Relaxed point defects in Nb2C (P-3m1)

Each is one defect in a periodic cell, named by the atoms that it adds and removes. Nearby atoms may have rearranged, and its site needn't be the most stable one. Unless it was free, the lattice is the bulk crystal's, which may come from another functional.

One interstitial C atom (C25Nb48), relaxed in r2SCAN with the lattice free:
73
Lattice="0 0 9.9821 9.4046 5.4297 0 -9.4046 5.4297 0" pbc="T T T"
C -4.694 2.724 0.028
C -1.573 2.737 0.014
C 1.576 2.737 0.014
C 4.697 2.723 0.028
C -6.256 5.443 0.014
C -3.133 5.442 0.027
C 0.002 5.45 0.028
C 3.136 5.442 0.027
C 6.259 5.443 0.014
C -1.571 8.145 0.014
C 1.574 8.145 0.014
Nb 0.002 1.792 1.236
Nb -7.862 4.553 1.236
Nb 7.865 4.553 1.236
Nb -3.126 1.818 1.282
Nb 3.129 1.818 1.282
Nb -4.7 4.536 1.272
Nb -1.566 4.538 1.272
Nb 1.569 4.538 1.272
Nb 4.703 4.536 1.272
Nb -3.135 7.252 1.272
Nb 0.002 7.261 1.282
Nb 3.138 7.252 1.272
C 0.002 0.012 2.518
Nb -1.539 0.902 3.801
Nb 1.542 0.902 3.801
Nb -6.276 3.637 3.755
Nb -3.135 3.633 3.765
Nb 0.002 3.623 3.755
Nb 3.138 3.633 3.765
Nb 6.279 3.637 3.755
Nb -4.7 6.348 3.765
Nb -1.566 6.346 3.765
Nb 1.569 6.346 3.765
Nb 4.703 6.348 3.765
Nb 0.002 9.093 3.801
C -4.707 2.731 5.009
C -1.571 2.739 5.023
C 1.574 2.739 5.023
C 4.71 2.731 5.009
C -6.256 5.441 5.023
C -3.133 5.442 5.009
C 0.002 5.435 5.009
C 3.136 5.442 5.009
C 6.259 5.441 5.023
C -1.573 8.147 5.023
C 1.576 8.147 5.023
C 0.002 0.012 5.159
Nb -3.132 1.821 6.257
Nb 0.002 1.84 6.285
Nb 3.135 1.821 6.257
Nb -7.82 4.528 6.285
Nb -4.697 4.537 6.259
Nb -1.567 4.54 6.259
Nb 1.57 4.54 6.259
Nb 4.701 4.537 6.259
Nb 7.823 4.528 6.285
Nb -3.135 7.249 6.259
Nb 3.138 7.249 6.259
Nb 0.002 7.254 6.257
Nb -1.581 0.926 8.734
Nb 1.584 0.926 8.734
Nb 0.002 9.044 8.734
Nb -6.27 3.633 8.762
Nb -3.135 3.635 8.76
Nb 0.002 3.63 8.762
Nb 3.138 3.635 8.76
Nb 6.273 3.633 8.762
Nb -4.697 6.347 8.76
Nb -1.567 6.344 8.76
Nb 1.57 6.344 8.76
Nb 4.701 6.347 8.76
C 0.002 0.012 9.86
